Relaxed structures: LaH2Br

Shear strain was applied to LaH2Br between [11-20] and [0001]. The strain is the decrease of the right angle between them, in hundredths of a radian. Indices refer to the conventional cell of the ordered crystal (R-3m). Only the atoms relaxed in the strained cells.

LaH2Br (R-3m), relaxed in HSE06+D3 (VASP):
{"group": "R-3m", "cell": {"a": 4.021, "c": 32.062}, "sites": [["Br", "6c", 0, 0, 0.282], ["H", "6c", 0, 0, 0.1878], ["H", "6c", 0, 0, 0.4534], ["La", "6c", 0, 0, 0.1128]]}

LaH2Br (R-3m), +0.75% shear strain between [11-20] and [0001], relaxed in HSE06+D3 (VASP):
{"group": "P-1", "cell": {"a": 4.022, "b": 4.022, "c": 10.928, "alpha": 89.79, "beta": 79.61, "gamma": 60.0}, "sites": [["Br", "2i", 0.4418, 0.2769, 0.8461], ["H", "2i", 0.091, 0.4548, 0.3603], ["H", "2i", 0.3746, 0.8127, 0.4366], ["La", "2i", 0.2282, 0.8854, 0.6615]]}

LaH2Br (R-3m), +0.75% shear strain between [11-20] and [0001], relaxed in rev-vdW-DF2 (VASP):
{"group": "P-1", "cell": {"a": 4.029, "b": 4.029, "c": 10.759, "alpha": 79.42, "beta": 89.79, "gamma": 60.0}, "sites": [["Br", "2i", 0.2801, 0.4355, 0.8535], ["H", "2i", 0.188, 0.6237, 0.565], ["H", "2i", 0.4538, 0.0934, 0.3583], ["La", "2i", 0.1133, 0.7748, 0.3355]]}

LaH2Br (R-3m), +0.75% shear strain between [11-20] and [0001], relaxed in r2SCAN+D3(BJ) (VASP):
{"group": "P-1", "cell": {"a": 4.028, "b": 4.028, "c": 10.783, "alpha": 79.45, "beta": 89.79, "gamma": 60.0}, "sites": [["Br", "2i", 0.2796, 0.4362, 0.8524], ["H", "2i", 0.1877, 0.6241, 0.5644], ["H", "2i", 0.4537, 0.0937, 0.3578], ["La", "2i", 0.1135, 0.7747, 0.3357]]}

LaH2Br (R-3m), +1.5% shear strain between [11-20] and [0001], relaxed in HSE06+D3 (VASP):
{"group": "P-1", "cell": {"a": 4.022, "b": 4.022, "c": 10.913, "alpha": 89.58, "beta": 79.81, "gamma": 60.0}, "sites": [["Br", "2i", 0.4479, 0.2703, 0.846], ["H", "2i", 0.0887, 0.4578, 0.3604], ["H", "2i", 0.3737, 0.8141, 0.4366], ["La", "2i", 0.231, 0.882, 0.6614]]}

LaH2Br (R-3m), +2.25% shear strain between [11-20] and [0001], relaxed in HSE06+D3 (VASP):
{"group": "P-1", "cell": {"a": 4.022, "b": 4.022, "c": 10.899, "alpha": 89.37, "beta": 80.01, "gamma": 60.0}, "sites": [["Br", "2i", 0.4539, 0.2638, 0.846], ["H", "2i", 0.0866, 0.4604, 0.3603], ["H", "2i", 0.3726, 0.8153, 0.4367], ["La", "2i", 0.2335, 0.8789, 0.6614]]}

LaH2Br (R-3m), +2.25% shear strain between [11-20] and [0001], relaxed in rev-vdW-DF2 (VASP):
{"group": "P-1", "cell": {"a": 4.029, "b": 4.029, "c": 10.73, "alpha": 79.82, "beta": 89.37, "gamma": 60.0}, "sites": [["Br", "2i", 0.2701, 0.4463, 0.8534], ["H", "2i", 0.1867, 0.6252, 0.565], ["H", "2i", 0.4571, 0.0896, 0.3583], ["La", "2i", 0.1175, 0.7701, 0.3355]]}

LaH2Br (R-3m), +2.25% shear strain between [11-20] and [0001], relaxed in r2SCAN+D3(BJ) (VASP):
{"group": "P-1", "cell": {"a": 4.028, "b": 4.028, "c": 10.754, "alpha": 79.85, "beta": 89.37, "gamma": 60.0}, "sites": [["Br", "2i", 0.2694, 0.4473, 0.8524], ["H", "2i", 0.1862, 0.6259, 0.5644], ["H", "2i", 0.4573, 0.0896, 0.3579], ["La", "2i", 0.1179, 0.7697, 0.3358]]}
